Relaxed structures: Sb3InTe6

The In and Sb atoms of Sb3InTe6 were arranged in different patterns on the sites that they share. All patterns used one cell of 20 atoms with 8 of these sites, and the atoms and the lattice relaxed.

Sb3InTe6 (R-3m), R-3m order with 17% unlike pairs, relaxed in rev-vdW-DF2 (VASP):
{"group": "R-3m", "cell": {"a": 4.315, "c": 120.102}, "sites": [["In", "6c", 0, 0, 0.2753], ["Sb", "6c", 0, 0, 0.0254], ["Sb", "6c", 0, 0, 0.2253], ["Sb", "6c", 0, 0, 0.4744], ["Te", "6c", 0, 0, 0.0707], ["Te", "6c", 0, 0, 0.1247], ["Te", "6c", 0, 0, 0.1778], ["Te", "6c", 0, 0, 0.3223], ["Te", "6c", 0, 0, 0.3751], ["Te", "6c", 0, 0, 0.4271]]}

Sb3InTe6 (R-3m), R-3m order with 0% unlike pairs, relaxed in r2SCAN+D3(BJ) (VASP):
{"group": "R-3m", "cell": {"a": 4.267, "c": 122.128}, "sites": [["In", "6c", 0, 0, 0.3492], ["Sb", "6c", 0, 0, 0.0986], ["Sb", "6c", 0, 0, 0.1504], ["Sb", "6c", 0, 0, 0.3994], ["Te", "3a", 0, 0, 0], ["Te", "3b", 0, 0, 0.5], ["Te", "6c", 0, 0, 0.0522], ["Te", "6c", 0, 0, 0.1969], ["Te", "6c", 0, 0, 0.2508], ["Te", "6c", 0, 0, 0.3051], ["Te", "6c", 0, 0, 0.446]]}

Sb3InTe6 (R-3m), R-3m order with 0% unlike pairs, relaxed in rev-vdW-DF2 (VASP):
{"group": "R-3m", "cell": {"a": 4.303, "c": 120.186}, "sites": [["In", "6c", 0, 0, 0.1506], ["Sb", "6c", 0, 0, 0.1011], ["Sb", "6c", 0, 0, 0.3499], ["Sb", "6c", 0, 0, 0.4012], ["Te", "3a", 0, 0, 0], ["Te", "3b", 0, 0, 0.5], ["Te", "6c", 0, 0, 0.0534], ["Te", "6c", 0, 0, 0.1956], ["Te", "6c", 0, 0, 0.249], ["Te", "6c", 0, 0, 0.3023], ["Te", "6c", 0, 0, 0.4488]]}
